Relaxed structures from a DFT study of Al on Hf's site in a stack of amorphous HfO2 between Ru(0001) electrodes

They can include metastable forms and reference structures, such as a clean host or a free molecule. Learned potentials proposed many of the starting structures, and made any amorphous part.

A periodic cell (AlHf42O86Ru75), relaxed in r2SCAN:
204
Lattice="9.7515 0 0 0.3751 9.7442 0 0.8912 0.2495 27.3937" pbc="T T T"
Ru 9.477 0.321 0.027
Ru 2.325 0.959 0.038
Ru 7.582 2.28 0.029
Ru 5.771 4.167 -0.002
Ru 8.32 4.802 0.048
Ru 9.086 7.391 0.013
Ru 0.414 2.826 0.106
Ru 3.844 0.487 2.038
Ru 6.454 1.141 2.021
Ru 4.583 3.098 2.018
Ru 2.715 5.07 1.978
Ru 5.326 5.721 1.992
Ru 7.951 6.338 2.034
Ru 0.839 6.982 2.02
Ru 3.473 7.64 1.997
Ru 6.098 8.295 1.989
Ru 9.089 1.779 2.115
Ru 1.96 2.442 2.135
Ru 7.219 3.732 2.112
Ru 9.849 4.405 2.108
Ru 8.702 8.936 2.05
Ru 1.593 9.59 2.053
Ru 9.455 0.262 4.214
Ru 2.345 0.918 4.199
Ru 4.967 1.578 4.174
Ru 7.589 2.203 4.194
Ru 0.461 2.879 4.209
Ru 3.088 3.57 4.171
Ru 5.7 4.211 4.151
Ru 8.348 4.84 4.193
Ru 1.24 5.498 4.192
Ru 3.837 6.139 4.171
Ru 6.457 6.788 4.178
Ru 9.1 7.431 4.19
Ru 1.972 8.073 4.191
Ru 4.592 8.719 4.183
Ru 7.206 9.369 4.179
Ru 3.82 0.486 6.328
Ru 6.463 1.159 6.341
Ru 9.087 1.786 6.348
Ru 1.983 2.447 6.309
Ru 4.591 3.117 6.262
Ru 7.185 3.726 6.277
Ru 9.847 4.398 6.327
Ru 2.722 5.055 6.337
Ru 7.975 6.321 6.319
Ru 6.068 8.286 6.333
Ru 1.573 9.585 6.346
Ru 5.346 5.692 6.354
Ru 0.842 6.998 6.37
Ru 3.457 7.638 6.36
Ru 8.7 8.931 6.368
Ru 3.163 3.547 8.315
Ru 8.328 4.754 8.34
Ru 2.287 0.958 8.413
Ru 4.964 1.579 8.387
Ru 7.568 2.258 8.367
Ru 0.556 2.865 8.356
Ru 5.7 4.16 8.364
Ru 6.515 6.744 8.408
Ru 9.068 7.389 8.401
Ru 1.96 8.111 8.396
Ru 4.598 8.772 8.419
Ru 7.135 9.413 8.369
Ru 9.412 0.227 8.461
Ru 1.229 5.464 8.466
Ru 3.85 6.107 8.491
O 5.15 0.236 9.952
O 1.583 2.003 10.193
O 8.714 3.482 10.339
O 7.739 7.111 10.31
O 1.299 5.299 10.648
O 3.767 5.972 10.738
O 8.932 0.265 10.795
Hf 8.945 5.465 10.935
Hf 2.178 7.269 10.948
Hf 2.79 3.647 11.148
Hf 5.711 6.413 11.081
Hf 9.662 2.061 11.327
Al 4.333 0.224 11.57
O 3.997 2.033 11.703
O 6.993 5.023 11.653
O 9.934 7.388 11.723
Hf 8.217 8.604 11.686
O 3.15 8.999 11.726
O 6.023 8.338 11.773
O 1.222 3.238 12.335
O 3.572 4.256 12.899
O 9.183 4.979 12.946
O 5.307 6.242 13.133
O 2.273 7.024 13.17
O 8 7.184 13.316
O 4.543 0.249 13.413
O 9.195 1.774 13.37
O 7.627 9.618 13.378
O 6.247 3.142 13.697
Hf 7.229 4.841 13.743
Hf 4.397 2.468 13.759
Hf 10.056 6.643 13.806
Hf 2.794 9.248 13.846
O 2.259 1.529 13.932
Hf 6.138 8.092 13.915
Hf 3.608 5.859 14.317
Hf 0.862 2.933 14.383
O 10.458 8.77 14.401
O 1.501 4.999 14.596
O 4.239 7.96 14.714
Hf 8.394 0.619 14.863
O 8.62 3.936 15.247
O 6.671 6.143 15.214
O 4.222 4.21 15.291
O 4.372 1.615 15.712
O 9.553 6.615 15.829
O 6.452 8.718 15.876
O 2.656 9.488 15.921
O 9.858 1.606 16.014
O 7.278 1.569 16.22
O 2.581 6.765 16.171
O 1.935 3.132 16.295
O 8.859 8.951 16.486
Hf 4.644 9.478 16.495
Hf 1.11 8.335 16.578
Hf 1.346 5.126 16.685
Hf 7.562 7.078 16.739
Hf 4.031 3.167 16.986
Hf 7.963 3.389 17.047
O 5.941 3.59 17.697
O 5.338 6.546 17.677
O 3.092 4.803 17.848
Hf 0.989 1.947 17.876
O 7.85 5.376 17.852
Hf 7.454 0.291 17.962
O 5.492 0.678 17.997
O 9.926 3.959 17.955
O 1.028 6.692 18.093
O 3.869 8.789 18.179
O 1.058 9.631 18.198
O 3.018 1.817 18.284
Hf 3.351 6.824 18.384
O 8.502 1.98 18.494
O 7.488 8.115 18.51
Hf 6.021 5.214 18.987
Hf 4.334 0.792 19.672
Hf 9.6 5.514 19.717
O 4.314 6.053 20.048
O 2.44 7.577 20.06
O 8.627 9.761 20.071
O 7.354 6.148 20.226
Hf 1.032 9.014 20.224
O 1.561 4.831 20.308
O 10.417 1.592 20.394
O 8.475 3.95 20.381
O 5.55 8.763 20.414
O 9.519 7.439 20.456
O 6.157 1.456 20.637
O 5.641 4.077 20.65
Hf 7.47 8.114 20.7
Hf 8.338 2.004 20.817
O 3.207 9.738 20.801
O 3.614 2.477 20.885
Hf 3.232 4.562 21.303
Hf 4.03 7.783 21.391
Hf 7.037 5.034 21.977
Hf 2.017 1.455 22.072
Hf 5.334 2.433 22.234
O 5.909 6.861 22.175
O 1.234 9.301 22.226
O 2.965 6.243 22.429
O 7.319 3.037 22.463
O 8.896 5.676 22.471
O 2.026 3.454 22.703
O 7.716 8.598 22.739
O 8.881 1.289 22.75
O 4.782 4.258 22.925
O 3.98 1.164 22.999
O 4.084 8.347 23.368
Hf 9.435 9.114 23.582
O 6.964 5.346 24.091
O 10.388 7.406 24.067
Hf 6.193 7.475 24.124
O 1.722 1.288 24.156
Hf 2.657 6.907 24.305
Hf 7.999 2.234 24.374
O 5.993 2.364 24.433
Hf 9.139 5.795 24.417
O 9.369 3.686 24.465
Hf 1.651 3.259 24.722
Hf 3.548 0.246 24.752
Hf 5.345 4.301 24.945
O 4.611 6.308 25.037
O 1.606 5.338 25.062
O 8.47 0.428 25.191
O 7.955 7.382 25.17
O 5.692 9.102 25.244
O 3.568 3.49 25.297
O 2.615 8.602 25.389
Ru 5.873 1.869 27.34
Ru 2.023 5.671 27.312
Ru 4.718 6.356 27.271
Ru 7.438 7.02 27.276
Ru 5.515 9.013 27.323
Ru 8.163 9.687 27.315
Ru 3.893 3.73 27.373
Ru 2.835 8.37 27.39

A periodic cell (AlHf42O86Ru75), relaxed in r2SCAN:
204
Lattice="9.7515 0 0 0.3751 9.7442 0 0.8912 0.2495 27.3937" pbc="T T T"
Ru 2.095 0.946 0.033
Ru 7.347 2.26 0.047
Ru 5.543 4.141 0.031
Ru 8.095 4.768 0.049
Ru 0.202 2.811 0.086
Ru 3.594 0.468 2.037
Ru 6.22 1.121 2.033
Ru 4.342 3.077 2.031
Ru 2.476 5.046 1.973
Ru 5.082 5.695 2.011
Ru 7.719 6.315 2.032
Ru 0.609 6.966 1.989
Ru 3.227 7.618 1.988
Ru 5.86 8.275 2.001
Ru 8.468 8.92 2.039
Ru 1.34 9.569 2.032
Ru 8.848 1.764 2.103
Ru 1.715 2.431 2.108
Ru 6.976 3.713 2.126
Ru 9.606 4.386 2.093
Ru 9.207 0.241 4.202
Ru 2.085 0.9 4.188
Ru 4.716 1.554 4.176
Ru 7.339 2.178 4.2
Ru 9.95 2.874 4.201
Ru 2.835 3.546 4.181
Ru 5.435 4.176 4.17
Ru 8.108 4.824 4.189
Ru 0.987 5.476 4.178
Ru 3.573 6.11 4.174
Ru 6.202 6.769 4.166
Ru 8.867 7.424 4.181
Ru 1.719 8.055 4.186
Ru 4.331 8.701 4.171
Ru 6.973 9.347 4.178
Ru 3.549 0.467 6.304
Ru 6.204 1.125 6.326
Ru 8.828 1.755 6.346
Ru 1.683 2.427 6.289
Ru 4.314 3.088 6.304
Ru 6.939 3.712 6.284
Ru 9.599 4.397 6.333
Ru 5.077 5.671 6.306
Ru 7.703 6.342 6.256
Ru 5.821 8.286 6.285
Ru 1.316 9.562 6.341
Ru 2.465 5.024 6.385
Ru 0.586 6.976 6.359
Ru 3.189 7.608 6.356
Ru 8.451 8.917 6.392
Ru 4.733 1.529 8.346
Ru 7.974 4.826 8.283
Ru 6.2 6.727 8.309
Ru 2.06 0.963 8.368
Ru 7.3 2.243 8.354
Ru 9.857 2.877 8.374
Ru 2.837 3.45 8.388
Ru 5.463 4.135 8.352
Ru 8.788 7.339 8.436
Ru 1.713 8.086 8.406
Ru 4.336 8.742 8.398
Ru 6.872 9.357 8.412
Ru 9.195 0.249 8.467
Ru 1.023 5.506 8.469
Ru 3.643 6.099 8.483
O 4.854 0.14 9.973
O 2.352 2.2 10.113
O 9.432 2.951 10.423
O 8.362 6.764 10.422
O 9.077 0.387 10.595
O 1.347 5.5 10.706
O 3.892 6.088 10.802
Hf 9.097 4.856 10.919
Hf 5.993 6.202 10.931
Hf 2.204 7.362 11.024
Hf 3.03 3.972 11.221
Hf 0.805 1.552 11.386
Hf 8.481 8.6 11.359
Al 4.048 0.641 11.457
O 7.14 4.78 11.676
O 6.49 7.974 11.667
O 2.715 9.622 11.702
O 4.284 2.362 11.76
O 10.163 7.754 12.03
O 1.491 3.309 12.317
O 3.857 4.46 12.949
O 9.342 5.138 12.902
O 5.019 9.829 13.05
O 2.621 7.156 13.13
O 7.985 9.454 13.223
O 9.738 1.503 13.289
O 5.725 6.207 13.477
Hf 6.335 8.202 13.737
Hf 4.635 2.64 13.818
O 6.531 3.065 13.762
Hf 7.479 4.807 13.845
O 2.636 1.612 13.934
Hf 10.208 6.701 13.902
Hf 2.99 9.311 13.916
O 8.112 7.005 14.171
Hf 1.129 2.938 14.389
Hf 3.855 5.978 14.392
O 0.978 8.714 14.508
O 1.736 5.076 14.575
O 4.479 8.085 14.719
Hf 8.683 0.564 14.784
O 9.034 3.72 15.062
O 4.401 4.206 15.304
O 4.653 1.575 15.68
O 7.128 5.185 15.805
O 6.626 8.572 15.813
O 10.162 1.488 15.961
O 9.855 6.552 15.971
O 2.883 9.529 15.953
O 7.553 1.568 16.126
O 2.868 6.792 16.188
O 2.153 3.14 16.269
O 9.076 8.945 16.394
Hf 4.877 9.436 16.506
Hf 7.773 6.992 16.606
Hf 1.328 8.352 16.627
Hf 1.61 5.137 16.684
Hf 8.078 3.541 16.872
Hf 4.245 3.129 17.004
O 5.525 6.554 17.684
Hf 1.129 1.979 17.814
O 6.101 3.558 17.765
O 10.081 3.976 17.822
Hf 7.707 0.311 17.867
O 3.332 4.784 17.859
O 5.723 0.626 17.986
O 8.109 5.414 18.049
O 1.322 6.724 18.111
O 4.034 8.805 18.194
O 1.177 9.666 18.206
O 3.188 1.804 18.257
O 8.623 2.07 18.443
Hf 3.547 6.821 18.413
O 7.773 8.087 18.398
Hf 6.205 5.217 19.002
Hf 4.482 0.759 19.632
Hf 9.667 5.559 19.639
O 8.787 9.802 20.005
O 4.456 6.026 20.088
O 2.609 7.601 20.077
O 1.66 4.835 20.208
Hf 1.189 9.023 20.21
O 7.453 6.216 20.315
O 0.784 1.605 20.391
O 8.68 4.002 20.444
O 5.676 8.708 20.386
O 9.672 7.453 20.451
O 6.256 1.416 20.649
O 5.867 4.059 20.65
Hf 7.639 8.202 20.619
Hf 8.45 2.063 20.757
O 3.354 9.764 20.801
O 3.714 2.523 20.861
Hf 3.249 4.592 21.272
Hf 4.157 7.781 21.42
Hf 2.117 1.485 22.032
Hf 7.111 5.086 22.026
Hf 5.416 2.46 22.191
O 1.359 9.312 22.22
O 5.908 6.835 22.284
O 2.984 6.271 22.424
O 7.395 3.066 22.465
O 8.948 5.695 22.585
O 8.968 1.336 22.705
O 2.046 3.488 22.671
O 7.836 8.596 22.685
O 4.816 4.27 22.901
O 4.051 1.198 22.997
O 4.132 8.365 23.398
Hf 9.527 9.172 23.525
O 1.765 1.323 24.124
O 10.367 7.448 24.128
O 6.969 5.353 24.162
Hf 6.153 7.457 24.195
Hf 8.04 2.246 24.329
Hf 2.631 6.935 24.282
O 6.029 2.38 24.415
O 9.367 3.707 24.543
Hf 9.132 5.833 24.505
Hf 3.559 0.274 24.724
Hf 1.652 3.285 24.663
Hf 5.326 4.282 24.915
O 1.59 5.362 25.066
O 4.56 6.297 25.053
O 8.575 0.466 25.171
O 3.542 3.49 25.282
O 7.903 7.39 25.293
O 5.681 9.131 25.291
O 2.608 8.634 25.359
Ru 1.805 5.647 27.287
Ru 4.511 6.344 27.275
Ru 7.205 6.99 27.319
Ru 5.303 8.988 27.341
Ru 7.923 9.65 27.339
Ru 10.114 0.546 27.375
Ru 5.645 1.848 27.356
Ru 3.695 3.71 27.365
Ru 9.737 7.619 27.387
Ru 2.628 8.363 27.36

A periodic cell (AlHf42O86Ru75), relaxed in r2SCAN:
204
Lattice="9.7515 0 0 0.3751 9.7442 0 0.8912 0.2495 27.3937" pbc="T T T"
Ru 9.456 0.321 0.039
Ru 2.305 0.953 0.049
Ru 7.563 2.277 0.042
Ru 5.752 4.161 0.013
Ru 9.069 7.388 0.025
Ru 1.927 8.12 0.004
Ru 0.398 2.823 0.118
Ru 8.301 4.799 0.064
Ru 3.824 0.485 2.049
Ru 6.438 1.139 2.032
Ru 4.566 3.094 2.034
Ru 2.698 5.067 1.993
Ru 5.308 5.717 2.006
Ru 7.933 6.337 2.048
Ru 0.821 6.98 2.034
Ru 3.454 7.637 2.006
Ru 6.082 8.292 1.999
Ru 9.069 1.779 2.131
Ru 1.942 2.439 2.147
Ru 7.202 3.725 2.133
Ru 9.83 4.401 2.119
Ru 8.685 8.931 2.061
Ru 1.575 9.586 2.063
Ru 9.436 0.261 4.227
Ru 2.336 0.911 4.212
Ru 4.955 1.565 4.187
Ru 7.567 2.199 4.217
Ru 0.443 2.873 4.225
Ru 3.074 3.567 4.189
Ru 5.683 4.208 4.169
Ru 8.329 4.838 4.208
Ru 1.222 5.494 4.203
Ru 3.823 6.13 4.185
Ru 6.438 6.783 4.191
Ru 9.08 7.43 4.208
Ru 1.951 8.069 4.206
Ru 4.58 8.721 4.19
Ru 7.188 9.368 4.192
Ru 1.959 2.434 6.316
Ru 4.579 3.09 6.303
Ru 7.171 3.729 6.306
Ru 9.826 4.396 6.338
Ru 2.699 5.056 6.336
Ru 7.954 6.319 6.335
Ru 3.813 0.473 6.357
Ru 6.443 1.137 6.365
Ru 9.071 1.782 6.366
Ru 5.325 5.689 6.36
Ru 0.816 6.994 6.371
Ru 3.451 7.642 6.36
Ru 6.058 8.29 6.363
Ru 8.669 8.936 6.386
Ru 1.552 9.587 6.36
Ru 3.125 3.544 8.308
Ru 2.297 0.938 8.439
Ru 4.964 1.637 8.402
Ru 7.514 2.258 8.38
Ru 0.543 2.87 8.376
Ru 5.681 4.16 8.373
Ru 8.331 4.728 8.373
Ru 6.497 6.786 8.427
Ru 9.053 7.38 8.407
Ru 1.949 8.108 8.387
Ru 4.527 8.696 8.408
Ru 7.083 9.431 8.443
Ru 9.4 0.219 8.485
Ru 1.211 5.472 8.465
Ru 3.828 6.105 8.509
O 1.587 2.014 10.168
O 8.78 3.551 10.25
O 7.614 7.091 10.309
O 6.158 0.265 10.526
O 1.282 5.294 10.612
O 9.037 0.264 10.751
O 3.738 5.892 10.759
Hf 2.171 7.277 10.948
Hf 8.932 5.552 10.992
Hf 2.817 3.608 11.128
Hf 5.686 6.284 11.132
Hf 9.645 2.092 11.292
Hf 7.976 8.794 11.487
Al 4.542 0.17 11.569
O 4.068 1.986 11.617
O 7.017 4.895 11.617
O 9.932 7.401 11.632
O 3.225 9.009 11.664
O 5.793 8.172 11.873
O 1.233 3.222 12.299
O 3.561 4.185 12.898
O 9.21 4.948 12.953
O 2.258 7.043 13.119
O 7.963 7.106 13.082
O 5.373 6.028 13.189
O 9.17 1.8 13.333
O 4.56 0.271 13.432
O 7.627 9.531 13.379
Hf 4.411 2.425 13.733
O 6.272 3.083 13.715
Hf 7.238 4.789 13.715
Hf 10.029 6.707 13.732
Hf 2.864 9.254 13.757
O 2.273 1.534 13.891
Hf 6.206 7.95 13.941
Hf 0.872 2.946 14.341
Hf 3.582 5.832 14.288
O 10.46 8.788 14.375
O 1.511 5.025 14.556
O 4.258 7.88 14.603
Hf 8.415 0.613 14.817
O 6.806 6.189 15.178
O 8.659 3.923 15.258
O 4.263 4.251 15.297
O 4.387 1.642 15.707
O 9.573 6.641 15.774
O 6.452 8.682 15.883
O 2.715 9.464 15.852
O 9.906 1.563 15.966
O 7.316 1.562 16.204
O 1.945 3.15 16.249
O 2.593 6.772 16.169
Hf 1.146 8.36 16.523
O 8.872 8.95 16.477
Hf 4.678 9.499 16.467
Hf 1.328 5.143 16.646
Hf 7.631 7.095 16.753
Hf 4.041 3.201 16.97
Hf 7.974 3.39 17.045
O 5.956 3.597 17.7
O 5.345 6.523 17.672
Hf 1.014 1.952 17.819
O 3.069 4.809 17.834
Hf 7.477 0.3 17.947
O 9.942 3.948 17.928
O 7.878 5.383 17.856
O 5.515 0.686 17.982
O 0.994 6.69 18.066
O 3.897 8.795 18.145
O 1.091 9.636 18.168
O 3.031 1.825 18.257
Hf 3.369 6.824 18.352
O 8.527 1.982 18.48
O 7.505 8.127 18.515
Hf 6.041 5.218 18.992
Hf 4.345 0.793 19.649
Hf 9.616 5.531 19.683
O 4.318 6.049 20.038
O 2.455 7.584 20.025
O 8.649 9.77 20.064
O 7.373 6.16 20.23
Hf 1.047 9.022 20.202
O 1.563 4.837 20.302
O 10.426 1.588 20.406
O 8.491 3.962 20.375
O 5.559 8.763 20.406
O 9.536 7.445 20.455
O 6.166 1.458 20.622
O 5.657 4.084 20.659
Hf 7.486 8.128 20.695
Hf 8.36 2.014 20.807
O 3.218 9.739 20.785
O 3.62 2.481 20.872
Hf 3.231 4.566 21.292
Hf 4.036 7.782 21.374
Hf 7.063 5.04 21.979
Hf 2.026 1.452 22.064
Hf 5.341 2.437 22.217
O 5.913 6.855 22.176
O 1.252 9.289 22.217
O 2.96 6.252 22.417
O 7.328 3.039 22.458
O 8.907 5.683 22.502
O 8.901 1.299 22.747
O 2.022 3.452 22.698
O 7.729 8.598 22.742
O 4.758 4.248 22.93
O 3.991 1.163 22.989
O 4.094 8.346 23.362
Hf 9.451 9.122 23.57
O 6.956 5.336 24.096
O 10.382 7.416 24.105
Hf 6.183 7.466 24.125
O 1.731 1.285 24.154
Hf 2.654 6.91 24.295
Hf 8.001 2.232 24.366
O 5.996 2.363 24.427
Hf 9.135 5.799 24.444
O 9.367 3.685 24.491
Hf 3.559 0.246 24.741
Hf 1.652 3.259 24.709
Hf 5.332 4.292 24.938
O 4.6 6.302 25.042
O 1.618 5.337 25.066
O 8.472 0.429 25.185
O 7.931 7.367 25.195
O 3.563 3.464 25.315
O 5.692 9.096 25.254
O 2.639 8.596 25.394
Ru 2.005 5.667 27.323
Ru 4.703 6.349 27.285
Ru 7.42 7.021 27.29
Ru 5.495 9.009 27.332
Ru 8.146 9.683 27.323
Ru 5.858 1.868 27.355
Ru 3.878 3.727 27.387

A periodic cell (AlHf42O86Ru75), relaxed in r2SCAN:
204
Lattice="9.7515 0 0 0.3751 9.7442 0 0.8912 0.2495 27.3937" pbc="T T T"
Ru 2.101 0.934 0.032
Ru 7.356 2.25 0.042
Ru 5.55 4.13 0.03
Ru 8.104 4.752 0.044
Ru 0.209 2.799 0.085
Ru 3.603 0.451 2.032
Ru 6.227 1.108 2.028
Ru 4.35 3.063 2.029
Ru 2.484 5.033 1.971
Ru 5.09 5.681 2.009
Ru 7.726 6.303 2.026
Ru 0.616 6.95 1.988
Ru 3.235 7.607 1.986
Ru 5.865 8.262 1.996
Ru 8.475 8.906 2.034
Ru 1.349 9.554 2.034
Ru 8.854 1.748 2.101
Ru 1.724 2.415 2.107
Ru 6.981 3.698 2.119
Ru 9.615 4.373 2.09
Ru 9.218 0.234 4.197
Ru 2.102 0.88 4.189
Ru 4.717 1.534 4.17
Ru 7.344 2.164 4.192
Ru 9.956 2.859 4.194
Ru 2.84 3.533 4.181
Ru 5.445 4.164 4.17
Ru 8.114 4.808 4.184
Ru 0.993 5.462 4.178
Ru 3.578 6.099 4.173
Ru 6.209 6.755 4.164
Ru 8.87 7.405 4.176
Ru 1.732 8.039 4.187
Ru 4.335 8.693 4.173
Ru 6.974 9.334 4.17
Ru 3.569 0.45 6.346
Ru 6.201 1.103 6.333
Ru 8.836 1.752 6.338
Ru 1.684 2.407 6.28
Ru 4.318 3.06 6.3
Ru 6.947 3.692 6.278
Ru 9.603 4.377 6.333
Ru 5.08 5.661 6.293
Ru 7.706 6.32 6.262
Ru 0.597 6.959 6.33
Ru 5.823 8.286 6.283
Ru 8.458 8.909 6.344
Ru 1.33 9.548 6.338
Ru 2.471 5.008 6.374
Ru 3.205 7.604 6.368
Ru 5.477 4.113 8.34
Ru 7.98 4.816 8.278
Ru 6.207 6.734 8.29
Ru 2.074 0.934 8.377
Ru 4.77 1.561 8.37
Ru 7.285 2.186 8.359
Ru 9.865 2.873 8.382
Ru 2.828 3.432 8.369
Ru 8.788 7.34 8.401
Ru 1.681 8.055 8.38
Ru 6.911 9.344 8.365
Ru 9.179 0.238 8.451
Ru 1.037 5.506 8.462
Ru 3.649 6.053 8.471
Ru 4.326 8.696 8.476
O 2.192 2.25 10.06
O 9.296 3.047 10.412
O 8.404 6.844 10.382
O 9.023 0.423 10.58
O 4.182 8.611 10.587
O 1.397 5.539 10.665
O 3.905 5.954 10.741
Hf 9.152 4.973 10.937
Hf 5.956 6.337 10.94
Hf 2.416 7.505 11.033
Hf 3.01 3.961 11.184
Hf 0.686 1.636 11.415
Hf 8.551 8.622 11.433
Al 3.841 0.449 11.46
O 4.189 2.205 11.64
O 7.139 4.928 11.649
O 6.577 8.059 11.7
O 2.435 9.78 11.894
O 10.216 7.752 12.042
O 1.461 3.35 12.312
O 3.877 4.385 12.911
O 9.345 5.136 12.925
O 2.664 7.169 13.122
O 4.95 9.851 13.067
O 9.665 1.598 13.321
O 7.984 9.499 13.277
O 5.685 6.26 13.435
Hf 4.625 2.562 13.733
O 6.511 3.084 13.696
Hf 7.454 4.83 13.824
Hf 6.319 8.242 13.754
Hf 10.214 6.725 13.89
O 2.612 1.669 14.004
Hf 2.944 9.364 13.994
O 8.106 7.025 14.139
Hf 1.112 2.99 14.392
Hf 3.853 5.969 14.385
O 0.973 8.729 14.534
O 1.743 5.102 14.57
Hf 8.661 0.612 14.82
O 4.469 8.113 14.76
O 9.016 3.762 15.087
O 4.394 4.187 15.263
O 4.662 1.557 15.659
O 7.097 5.22 15.783
O 6.632 8.588 15.822
O 10.145 1.528 15.983
O 9.842 6.571 15.974
O 2.858 9.558 16.014
O 7.527 1.598 16.149
O 2.858 6.804 16.188
O 2.137 3.171 16.284
O 9.066 8.972 16.412
Hf 4.874 9.437 16.524
Hf 7.765 7.005 16.606
Hf 1.603 5.157 16.691
Hf 1.303 8.36 16.653
Hf 8.065 3.564 16.883
Hf 4.237 3.134 16.96
O 5.517 6.58 17.688
Hf 1.126 2.001 17.826
O 6.084 3.577 17.75
O 10.077 4.002 17.848
O 3.339 4.801 17.848
Hf 7.701 0.325 17.89
O 5.72 0.632 17.994
O 8.091 5.424 18.044
O 1.314 6.74 18.118
O 3.188 1.817 18.249
O 4.031 8.82 18.222
O 1.159 9.684 18.224
Hf 3.541 6.834 18.414
O 7.768 8.097 18.408
O 8.612 2.09 18.459
Hf 6.184 5.225 18.996
Hf 4.467 0.77 19.629
Hf 9.66 5.559 19.64
O 8.777 9.808 20.019
O 4.447 6.035 20.088
O 2.6 7.604 20.084
O 1.654 4.842 20.214
Hf 1.181 9.027 20.22
O 7.444 6.218 20.307
O 0.775 1.617 20.405
O 5.672 8.721 20.398
O 8.67 4.013 20.457
O 9.664 7.457 20.456
O 6.25 1.428 20.646
O 5.855 4.067 20.649
Hf 7.629 8.2 20.62
Hf 8.442 2.07 20.76
O 3.344 9.77 20.806
O 3.705 2.527 20.863
Hf 3.245 4.597 21.272
Hf 4.153 7.788 21.419
Hf 2.112 1.49 22.036
Hf 7.112 5.087 22.018
Hf 5.41 2.463 22.188
O 1.35 9.316 22.23
O 5.903 6.831 22.276
O 2.983 6.275 22.428
O 7.39 3.07 22.466
O 8.948 5.704 22.583
O 8.95 1.328 22.709
O 2.044 3.493 22.676
O 7.817 8.586 22.702
O 4.81 4.272 22.904
O 4.051 1.2 22.997
O 4.136 8.368 23.399
Hf 9.516 9.166 23.531
O 1.767 1.325 24.128
O 10.368 7.45 24.138
O 6.969 5.357 24.157
Hf 6.165 7.464 24.181
Hf 8.036 2.247 24.326
Hf 2.635 6.936 24.285
O 6.027 2.382 24.417
O 9.366 3.706 24.54
Hf 9.133 5.831 24.501
Hf 3.564 0.275 24.722
Hf 1.653 3.287 24.666
Hf 5.326 4.287 24.909
O 1.593 5.363 25.069
O 4.564 6.3 25.053
O 8.568 0.466 25.174
O 3.545 3.492 25.284
O 7.907 7.387 25.295
O 5.687 9.131 25.292
O 2.614 8.635 25.361
Ru 1.815 5.638 27.286
Ru 4.52 6.334 27.271
Ru 7.213 6.98 27.313
Ru 5.309 8.974 27.336
Ru 7.932 9.638 27.334
Ru 10.124 0.535 27.376
Ru 5.652 1.838 27.351
Ru 3.7 3.696 27.365
Ru 9.746 7.606 27.383
Ru 2.635 8.352 27.36
